Relaxed surfaces of CaNi3Ga2 (P6/mmm)

Miller indices refer to the conventional cell with roughly a = 8.8 Å, c = 4.0 Å. A slab's termination, or an adsorbate's site, needn't be the most stable one. Unless it was free, the lattice is the bulk crystal's, which may come from another functional.

A (30-31) slab (15 Ca, 30 Ga and 45 Ni atoms), relaxed in r2SCAN+rVV10 with the first 22 atoms held:
90
Lattice="8.9488 0 0 4.4744 13.7934 0 0 0 25.5655" pbc="T T F"
Ni 8.949 12.558 11.644
Ni 4.474 7.866 11.784
Ca 8.949 7.866 11.784
Ni 8.949 3.173 11.924
Ga 7.509 4.891 12.779
Ga 10.389 4.891 12.779
Ni 6.566 11.785 12.783
Ni 11.332 11.785 12.783
Ga 3.034 0.194 12.926
Ga 5.915 0.194 12.926
Ca 8.949 0.243 12.853
Ni 2.237 2.542 12.853
Ni 6.712 2.542 12.853
Ca 4.474 4.841 12.853
Ni 2.383 7.093 12.922
Ni 6.566 7.093 12.922
Ga 6.068 9.439 12.853
Ga 11.829 9.439 12.853
Ni 4.474 1.911 13.781
Ni 4.474 11.012 13.921
Ca 8.949 11.012 13.921
Ni 8.949 6.32 14.061
Ca 8.949 1.358 7.377
Ni 4.475 1.52 7.931
Ni 4.475 10.654 7.946
Ca 4.474 7.787 8.428
Ca 8.95 12.359 8.449
Ga 2.809 3.141 8.47
Ga 6.14 3.14 8.471
Ga 5.956 12.382 8.456
Ga 11.943 12.382 8.455
Ni 2.464 5.531 8.65
Ni 6.484 5.531 8.649
Ga 7.555 7.652 8.588
Ga 10.343 7.652 8.588
Ni 2.38 0.78 8.713
Ni 6.57 0.78 8.712
Ni 6.613 10.042 8.732
Ni 11.286 10.042 8.733
Ca 8.949 4.74 9.409
Ni 8.949 9.38 9.454
Ni 4.475 4.603 9.638
Ni 8.949 0.019 9.743
Ga 1.409 1.75 10.644
Ga 7.54 1.75 10.643
Ni 6.536 8.616 10.628
Ni 11.361 8.616 10.628
Ca 4.475 1.74 10.728
Ni 2.352 3.949 10.75
Ca 4.475 10.923 10.734
Ni 6.711 13.165 10.709
Ni 11.187 13.165 10.709
Ni 6.597 3.949 10.75
Ga 2.927 6.29 10.76
Ga 6.022 6.29 10.76
Ga 7.554 10.814 10.816
Ga 10.344 10.814 10.817
Ga 7.561 8.061 14.894
Ga 10.337 8.061 14.894
Ga 6.042 12.577 14.937
Ga 11.854 12.577 14.937
Ni 2.158 1.126 14.959
Ni 6.791 1.126 14.959
Ga 3.054 3.34 15
Ga 5.894 3.34 15
Ca 8.949 3.366 14.967
Ni 2.22 5.689 15.021
Ni 6.729 5.689 15.021
Ca 4.474 7.942 14.96
Ni 6.544 10.25 15.087
Ni 11.354 10.25 15.087
Ni 8.949 0.451 16.02
Ni 4.474 5.027 16.024
Ni 8.949 9.511 16.272
Ca 4.474 0.822 16.735
Ni 2.248 4.219 16.967
Ni 6.701 4.22 16.966
Ni 6.626 8.834 16.973
Ni 11.272 8.834 16.973
Ni 6.491 13.395 17.026
Ni 11.406 13.395 17.027
Ga 7.581 11.303 17.078
Ga 10.317 11.303 17.078
Ga 1.491 1.973 17.207
Ga 7.457 1.974 17.206
Ca 8.949 6.39 17.173
Ga 3.005 6.507 17.232
Ga 5.944 6.507 17.232
Ca 4.474 11.121 17.267
Ni 4.475 8.239 17.744

A (21-31) slab (15 Ca, 30 Ga and 45 Ni atoms), relaxed in r2SCAN+rVV10 with the first 31 atoms held:
90
Lattice="9.7236 0 0 -1.1424 11.6894 0 0 0 26.2156" pbc="T T F"
Ni 4.291 0.707 11.071
Ca 3.719 6.551 11.071
Ni 5.207 10.996 11.331
Ga 4.301 3.165 11.404
Ni 5.913 4.941 11.483
Ga 7.114 7.018 11.484
Ca 0.345 10.885 11.458
Ni 7.401 9.386 11.743
Ni 0.173 2.017 12.231
Ga 1.65 4.009 12.151
Ni -0.399 7.862 12.231
Ga 8.419 0.025 12.311
Ni 1.526 6.337 12.719
Ca 8.581 4.839 13.005
Ga 1.812 8.705 12.978
Ni 3.014 10.782 12.98
Ga 5.768 0.868 13.058
Ni 3.719 4.727 13.131
Ni 5.778 3.327 13.392
Ca 5.207 9.172 13.392
Ni 7.837 1.927 13.652
Ga 5.789 5.786 13.725
Ca 2.976 1.816 13.778
Ni 7.401 7.562 13.804
Ga 8.602 9.639 13.805
Ni 0.307 0.317 14.064
Ga 3.138 6.629 14.472
Ga 0.183 2.645 14.632
Ni 1.66 4.637 14.552
Ni 1.089 10.482 14.552
Ni 3.014 8.957 15.04
Ga 7.227 10.467 7.555
Ga 4.316 6.563 7.788
Ni 5.796 8.603 7.808
Ni 6.427 2.491 8.005
Ni 8.275 1.062 8.185
Ga 8.555 3.483 8.244
Ca 4.422 11.346 8.246
Ca 2.309 3.806 8.277
Ga 1.732 7.194 8.338
Ni 0.11 5.496 8.514
Ni -0.439 11.132 8.572
Ni 1.582 9.815 8.906
Ga 2.785 0.539 9.028
Ga 5.551 4.429 9.03
Ca 8.621 8.229 9
Ni 3.652 8.464 8.988
Ni 4.45 2.269 9.224
Ni 5.978 6.748 9.421
Ga 0.203 1.394 9.824
Ni 7.825 5.193 9.902
Ni 7.263 11.077 9.94
Ga 5.746 9.073 10.075
Ni 0.109 3.712 10.313
Ni 1.506 8.159 10.631
Ni 2.244 2.171 10.728
Ca 7.123 2.26 10.695
Ga 0.322 6.077 10.72
Ga 3.144 9.952 10.762
Ni 5.638 1.705 15.326
Ga 7.222 3.508 15.313
Ca 0.321 7.453 15.324
Ga 3.277 11.317 15.319
Ni 5.196 7.342 15.473
Ni 7.253 5.954 15.728
Ca 8.038 0.463 16.036
Ga 7.251 8.406 16.035
Ga 1.596 0.522 16.072
Ca 4.402 4.368 16.079
Ni 9.28 4.459 16.076
Ni -0.815 10.18 16.13
Ni 1.687 2.901 16.472
Ga 1.615 5.251 16.838
Ga 4.669 9.29 16.79
Ni 3.759 1.46 16.935
Ni 3.144 7.252 16.875
Ni 4.552 11.616 17.266
Ni 7.192 4.269 17.508
Ni 6.759 9.998 17.666
Ga 5.95 2.293 17.762
Ga 8.679 6.149 17.778
Ca 1.862 9.932 17.795
Ni 8.845 8.556 17.871
Ni 1.095 7.102 18.143
Ni 1.717 1.151 18.271
Ca 5.725 6.822 18.361
Ga -0.964 11.07 18.409
Ga 3.039 3.174 18.534
Ca -0.298 3.044 18.636
Ni 2.996 5.548 18.587

A (20-21) slab (12 Ca, 24 Ga and 36 Ni atoms), relaxed in r2SCAN+rVV10:
72
Lattice="8.9488 0 0 4.4744 10.8594 0 0 0 25.8775" pbc="T T F"
Ga 2.969 0.338 7.509
Ca 8.896 1.235 8.233
Ni 6.43 2.396 8.179
Ni 2.404 2.479 8.193
Ga 10.296 4.527 8.349
Ca 4.453 4.585 8.313
Ni 4.471 7.494 8.35
Ga 7.537 4.451 8.387
Ni 4.487 1.31 9.039
Ni 6.59 6.734 9.01
Ni 11.283 6.774 9.005
Ga 5.968 9.096 9.143
Ca 9.005 9.076 9.183
Ga 11.982 9.119 9.198
Ni 8.924 5.983 9.578
Ni 6.597 0.398 9.748
Ni 2.309 0.384 9.794
Ga 2.938 2.665 10.385
Ga 6.021 2.681 10.367
Ni 2.405 4.974 10.559
Ni 6.538 4.991 10.611
Ni 4.497 10.342 10.652
Ca 4.479 7.226 11.147
Ga 7.569 7.12 11.176
Ga 10.335 7.085 11.183
Ca 8.963 3.869 11.414
Ni 6.735 9.465 11.522
Ni 11.184 9.457 11.533
Ni 4.487 4.042 11.648
Ga 7.51 0.887 11.942
Ga 1.444 0.902 11.984
Ca 4.479 0.771 12.079
Ni 8.967 8.647 12.349
Ni 2.371 3.014 12.63
Ni 6.598 3.012 12.61
Ga 2.812 5.331 12.914
Ga 6.137 5.327 12.963
Ni 6.577 7.643 13.248
Ni 11.3 7.646 13.268
Ni 8.93 2.01 13.529
Ca 4.47 9.887 13.799
Ga 7.505 9.755 13.893
Ga 10.388 9.77 13.936
Ni 4.462 6.615 14.229
Ni 6.714 1.2 14.344
Ni 2.214 1.192 14.355
Ca 8.935 6.789 14.464
Ca 4.469 3.431 14.73
Ga 10.329 3.537 14.701
Ga 7.563 3.572 14.695
Ni 4.452 0.315 15.225
Ni 2.41 5.666 15.266
Ni 6.543 5.684 15.318
Ga 6.01 7.992 15.492
Ga 11.877 7.976 15.51
Ni 6.64 10.274 16.083
Ni 11.301 10.26 16.129
Ni 8.974 4.674 16.299
Ga 5.916 1.538 16.679
Ga 2.981 1.561 16.734
Ca 8.892 1.581 16.695
Ni 4.462 9.347 16.839
Ni 2.358 3.923 16.868
Ni 6.614 3.883 16.873
Ni 4.478 3.163 17.528
Ga 7.602 6.13 17.529
Ga 10.36 6.206 17.49
Ca 4.496 6.073 17.565
Ca 9.002 9.422 17.645
Ni 6.545 8.179 17.684
Ni 11.468 8.262 17.698
Ga 5.98 10.319 18.368

A (30-31) slab (15 Ca, 30 Ga and 45 Ni atoms), relaxed in r2SCAN+rVV10 with the first 22 atoms held:
90
Lattice="8.9488 0 0 4.4744 13.7934 0 0 0 25.705" pbc="T T F"
Ni 8.949 12.558 11.644
Ni 4.474 7.866 11.784
Ca 8.949 7.866 11.784
Ni 8.949 3.173 11.924
Ga 7.509 4.891 12.779
Ga 10.389 4.891 12.779
Ni 6.566 11.785 12.783
Ni 11.332 11.785 12.783
Ga 3.034 0.194 12.926
Ga 5.915 0.194 12.926
Ca 8.949 0.243 12.853
Ni 2.237 2.542 12.853
Ni 6.712 2.542 12.853
Ca 4.474 4.841 12.853
Ni 2.383 7.093 12.922
Ni 6.566 7.093 12.922
Ga 6.068 9.439 12.853
Ga 11.829 9.439 12.853
Ni 4.474 1.911 13.781
Ni 4.474 11.012 13.921
Ca 8.949 11.012 13.921
Ni 8.949 6.32 14.061
Ca 8.949 1.349 7.327
Ni 4.474 10.647 7.943
Ca 4.474 7.79 8.418
Ga 5.958 12.379 8.442
Ga 11.939 12.379 8.442
Ga 2.823 3.103 8.466
Ga 6.125 3.103 8.466
Ca 8.949 12.416 8.492
Ni 2.485 5.508 8.642
Ni 6.464 5.508 8.642
Ga 7.554 7.625 8.598
Ga 10.344 7.625 8.598
Ni 2.27 0.827 8.733
Ni 6.679 0.827 8.733
Ni 6.62 10.042 8.73
Ni 11.277 10.042 8.73
Ca 8.949 4.72 9.39
Ni 8.949 9.371 9.444
Ni 4.474 4.569 9.605
Ni 0 0.001 9.748
Ni 6.54 8.616 10.625
Ni 11.358 8.616 10.625
Ca 4.474 1.733 10.709
Ga 1.408 1.751 10.674
Ga 7.54 1.751 10.674
Ca 4.474 10.92 10.728
Ni 6.731 13.168 10.695
Ni 11.167 13.168 10.695
Ni 2.362 3.949 10.764
Ni 6.586 3.949 10.764
Ga 2.932 6.29 10.751
Ga 6.017 6.29 10.751
Ga 7.557 10.811 10.814
Ga 10.341 10.811 10.814
Ga 7.554 8.059 14.884
Ga 10.343 8.059 14.884
Ga 6.054 12.572 14.93
Ga 11.844 12.572 14.93
Ni 2.153 1.126 14.969
Ni 6.796 1.126 14.969
Ga 3.059 3.332 15.043
Ga 5.889 3.332 15.043
Ca 8.949 3.363 14.97
Ni 2.238 5.694 15.001
Ni 6.71 5.694 15.001
Ca 4.474 7.921 14.959
Ni 6.538 10.246 15.087
Ni 11.359 10.246 15.087
Ni 8.949 0.419 15.997
Ni 4.474 5.011 16.016
Ni 8.949 9.494 16.257
Ca 4.474 0.695 16.654
Ni 2.086 4.296 16.958
Ni 6.862 4.296 16.958
Ni 6.615 8.819 16.969
Ni 11.283 8.819 16.969
Ni 6.494 13.359 17.026
Ni 11.404 13.359 17.026
Ga 7.577 11.261 17.092
Ga 10.321 11.261 17.092
Ga 1.548 1.923 17.217
Ga 7.401 1.923 17.217
Ga 3.011 6.477 17.243
Ga 5.938 6.477 17.243
Ca 8.949 6.531 17.245
Ca 4.474 11.1 17.264
Ni 4.474 8.219 17.739
Ni 8.949 3.592 17.768

A (21-31) slab (15 Ca, 30 Ga and 45 Ni atoms), relaxed in r2SCAN+rVV10 with the first 34 atoms held:
90
Lattice="9.7236 0 0 -1.1424 11.6894 0 0 0 26.7034" pbc="T T F"
Ga 2.813 0.545 11.325
Ni 3.719 8.376 11.252
Ni 4.425 2.321 11.403
Ga 5.626 4.398 11.404
Ca 8.581 8.264 11.378
Ni 5.913 6.766 11.664
Ga 0.162 1.388 12.072
Ni 7.837 5.241 12.151
Ga 5.789 9.094 12.231
Ni 7.266 11.086 12.151
Ni 0.038 3.716 12.639
Ca 7.093 2.218 12.925
Ga 0.325 6.085 12.898
Ni 1.526 8.161 12.9
Ga 3.138 9.937 12.978
Ni 2.232 2.106 13.051
Ni 4.291 0.707 13.312
Ca 3.719 6.551 13.312
Ga 4.301 3.165 13.645
Ni 5.207 10.996 13.572
Ni 5.913 4.941 13.724
Ga 7.114 7.018 13.725
Ca 0.345 10.885 13.699
Ni 7.401 9.386 13.984
Ga 1.65 4.009 14.392
Ni 0.173 2.017 14.472
Ni -0.399 7.862 14.472
Ga 8.419 0.025 14.552
Ni 1.526 6.337 14.96
Ca 8.581 4.839 15.246
Ga 1.812 8.705 15.219
Ni 3.014 10.782 15.221
Ga 5.768 0.868 15.299
Ni 3.719 4.727 15.372
Ni 3.818 11.586 7.923
Ga 7.085 0.885 8.156
Ca 0.764 1.083 8.158
Ni 5.731 10.175 8.178
Ga 0.186 4.655 8.303
Ca 3.135 8.753 8.283
Ni 8.371 2.893 8.44
Ni 7.801 8.624 8.548
Ni 0.068 7.175 8.833
Ca 7.06 5.783 8.922
Ga 0.218 9.575 8.935
Ga 4.074 1.808 8.988
Ni 2.173 5.731 9.038
Ni 1.827 11.346 9.133
Ni 4.365 4.123 9.452
Ni 6.325 2.59 9.808
Ni 5.779 8.46 9.846
Ga 7.296 10.485 9.822
Ga 4.26 6.436 9.935
Ni 8.382 1.134 10.223
Ga 8.495 3.506 10.636
Ni -0.002 5.555 10.572
Ni -0.365 11.246 10.632
Ca 4.511 11.344 10.622
Ga 1.668 7.312 10.677
Ca 2.088 3.705 10.792
Ni 1.642 9.764 10.994
Ni 5.794 3.341 15.648
Ca 5.259 9.273 15.726
Ga 5.783 5.786 15.945
Ca 2.961 1.783 16.033
Ni 7.827 1.864 15.984
Ga 8.633 9.642 15.984
Ni 7.42 7.572 16.076
Ni 0.249 0.318 16.369
Ga 3.193 6.673 16.618
Ga 0.143 2.646 16.837
Ni 1.686 4.644 16.778
Ni 1.131 10.55 16.823
Ni 2.951 9.001 17.301
Ni 5.712 1.692 17.455
Ga 7.294 3.501 17.7
Ni 5.288 7.278 17.724
Ca 0.31 7.492 17.701
Ga 3.357 11.365 17.723
Ni 7.352 5.914 17.801
Ni -0.34 4.598 18.132
Ni -0.873 10.226 18.191
Ga 1.556 0.564 18.437
Ca 4.466 4.3 18.383
Ga 7.209 8.548 18.374
Ca 7.845 0.249 18.48
Ni 1.631 2.948 18.554
Ni 3.151 7.124 18.889
Ga 4.606 9.179 18.943
Ga 1.724 5.269 19.146

A (11-21) slab (12 Ca, 24 Ga and 36 Ni atoms), relaxed in r2SCAN+rVV10 with the first 27 atoms held:
72
Lattice="9.7236 0 0 -2.6302 9.3611 0 0 0 25.7736" pbc="T T F"
Ni 3.719 2.63 10.597
Ni 1.526 4.292 10.597
Ga 5.789 3.509 11.435
Ga 1.812 6.522 11.435
Ga 0.183 0.242 11.535
Ni 1.66 2.191 11.952
Ni 7.401 5.21 11.952
Ca 5.207 6.872 11.952
Ni 3.014 8.534 11.952
Ga 3.138 4.141 12.368
Ga 7.256 0.874 12.468
Ga -1.122 7.222 12.468
Ni 1.795 0.09 13.306
Ni -0.399 1.752 13.306
Ca 4.463 1.613 13.4
Ni 7.266 3.173 13.4
Ca 0.345 4.733 13.4
Ni 1.089 7.854 13.4
Ni 5.207 4.593 13.495
Ni 3.014 6.256 13.495
Ga 7.276 5.472 14.333
Ga 3.3 8.485 14.333
Ga 1.671 2.205 14.433
Ni 7.132 1.136 14.849
Ni 3.148 4.155 14.849
Ni -0.835 7.173 14.849
Ca 6.695 8.835 14.849
Ca 7.231 0.964 7.649
Ca -1.028 7.222 7.649
Ni 5.906 5.451 7.705
Ni 3.65 7.16 7.705
Ni 2.217 0.715 7.874
Ni 0.089 2.328 7.874
Ni 7.857 3.905 7.889
Ni 1.635 8.62 7.889
Ca 3.396 4.481 8.305
Ga 4.344 1.52 8.5
Ga 0.289 4.593 8.5
Ga 5.77 7.614 8.59
Ni 0.16 0.211 9.036
Ni 5.857 3.269 9.027
Ni 1.563 6.523 9.027
Ga 1.618 2.136 9.584
Ga 7.077 5.286 9.641
Ga 3.175 8.243 9.641
Ni 7.414 7.504 10.384
Ni 5.219 9.168 10.384
Ni 5.785 1.22 10.497
Ca 8.584 2.798 10.522
Ni -0.39 5.9 10.497
Ca 0.372 9.021 10.522
Ga 4.669 6.161 15.174
Ga 8.763 2.837 15.308
Ga 0.36 9.204 15.308
Ni 5.218 0.471 16.268
Ni 3.189 2.056 16.285
Ni 1.117 3.627 16.285
Ca 5.946 3.572 16.347
Ni -0.958 5.151 16.268
Ca 1.831 6.69 16.347
Ni 6.727 6.514 16.401
Ni 4.451 8.239 16.401
Ga 7.379 1.026 17.422
Ga -1.008 7.381 17.422
Ga 3.155 4.164 17.463
Ni 4.585 6.051 17.491
Ni 8.613 3.003 17.572
Ni 0.562 9.104 17.572
Ga 6.056 7.993 18.078
Ca 1.017 1.342 18.174
Ga 4.471 1.588 18.223
Ga 0.32 4.734 18.223

A (20-21) slab (12 Ca, 24 Ga and 36 Ni atoms), relaxed in r2SCAN+rVV10 with the first 29 atoms held:
72
Lattice="8.9488 0 0 4.4744 10.8594 0 0 0 25.4842" pbc="T T F"
Ni 4.474 10.228 10.795
Ca 4.474 7.172 11.129
Ga 7.509 7.109 11.191
Ga 10.389 7.109 11.191
Ni 4.474 3.996 11.582
Ca 8.949 3.996 11.582
Ni 6.712 9.426 11.582
Ni 11.186 9.426 11.582
Ca 4.474 0.821 12.034
Ga 1.44 0.884 11.972
Ga 7.509 0.884 11.972
Ni 8.949 8.625 12.368
Ni 2.383 3.014 12.545
Ni 6.566 3.014 12.545
Ga 2.88 5.329 12.939
Ga 6.068 5.329 12.939
Ni 6.566 7.643 13.332
Ni 11.332 7.643 13.332
Ni 8.949 2.032 13.509
Ca 4.474 9.836 13.844
Ga 7.509 9.773 13.906
Ga 10.389 9.773 13.906
Ni 2.237 1.231 14.296
Ni 6.712 1.231 14.296
Ni 4.474 6.661 14.296
Ca 8.949 6.661 14.296
Ca 4.474 3.485 14.748
Ga 7.509 3.548 14.686
Ga 10.389 3.548 14.686
Ga 3.068 0.276 7.489
Ga 5.881 0.276 7.489
Ni 2.455 2.446 8.098
Ni 6.494 2.446 8.098
Ca 8.949 1.233 8.273
Ca 4.474 4.544 8.294
Ga 7.594 4.479 8.388
Ga 10.304 4.479 8.388
Ni 4.474 7.478 8.351
Ni 6.603 6.734 9.004
Ni 11.295 6.734 9.004
Ni 4.474 1.38 9.062
Ga 5.943 9.081 9.179
Ga 11.955 9.081 9.179
Ca 8.949 8.979 9.25
Ni 8.949 5.981 9.625
Ni 2.328 0.341 9.794
Ni 6.621 0.341 9.794
Ga 2.839 2.672 10.313
Ga 6.11 2.672 10.313
Ni 2.395 4.974 10.595
Ni 6.553 4.974 10.595
Ni 4.474 0.376 15.164
Ni 2.408 5.684 15.277
Ni 6.541 5.684 15.277
Ga 6.096 7.995 15.564
Ga 11.802 7.995 15.564
Ni 6.588 10.302 16.105
Ni 11.31 10.302 16.105
Ni 8.949 4.708 16.267
Ca 8.949 1.524 16.683
Ga 3.003 1.584 16.652
Ga 5.946 1.584 16.652
Ni 4.474 9.325 16.763
Ni 2.342 3.931 16.875
Ni 6.607 3.931 16.875
Ni 4.474 3.167 17.536
Ca 4.474 6.091 17.546
Ga 7.565 6.26 17.467
Ga 10.332 6.26 17.467
Ca 8.949 9.438 17.469
Ni 6.447 8.332 17.742
Ni 11.451 8.332 17.742

A (0001) slab (9 Ca, 18 Ga and 27 Ni atoms), relaxed in r2SCAN+rVV10 with the first 18 atoms held:
54
Lattice="8.9488 0 0 -4.4744 7.7499 0 0 0 24.5287" pbc="T T F"
Ga 2.88 0 11.313
Ga 6.068 0 11.313
Ga -1.44 2.495 11.313
Ga 1.44 2.495 11.313
Ca 4.474 2.583 11.313
Ca 0 5.167 11.313
Ga -3.034 5.255 11.313
Ga 3.034 5.255 11.313
Ca 0 0 13.215
Ni 4.474 0 13.215
Ni 2.383 1.376 13.215
Ni 6.566 1.376 13.215
Ni 0 2.752 13.215
Ni -2.237 3.875 13.215
Ni 2.237 3.875 13.215
Ni 4.474 4.998 13.215
Ni -2.091 6.374 13.215
Ni 2.091 6.374 13.215
Ga 2.829 0 7.516
Ga 6.12 0 7.516
Ga -1.415 2.45 7.516
Ga 1.415 2.45 7.516
Ga -3.06 5.3 7.516
Ga 3.06 5.3 7.516
Ca 4.474 2.583 7.619
Ca 0 5.167 7.619
Ca 0 0 9.146
Ni 4.474 0 9.411
Ni 2.386 1.378 9.437
Ni 6.563 1.378 9.437
Ni 0 2.755 9.437
Ni -2.237 3.875 9.411
Ni 2.237 3.875 9.411
Ni 4.474 4.995 9.437
Ni -2.088 6.372 9.437
Ni 2.088 6.372 9.437
Ga 2.835 0 15.105
Ga 6.114 0 15.105
Ga -1.418 2.455 15.105
Ga 1.418 2.455 15.105
Ga -3.057 5.295 15.105
Ga 3.057 5.295 15.105
Ca 4.474 2.583 15.21
Ca 0 5.167 15.21
Ni 4.474 0 16.818
Ni -2.237 3.875 16.818
Ni 2.237 3.875 16.818
Ni 2.383 1.376 16.942
Ni 6.565 1.376 16.942
Ni 0 2.752 16.942
Ni 4.474 4.998 16.942
Ni -2.091 6.374 16.942
Ni 2.091 6.374 16.942
Ca 0 0 17.509
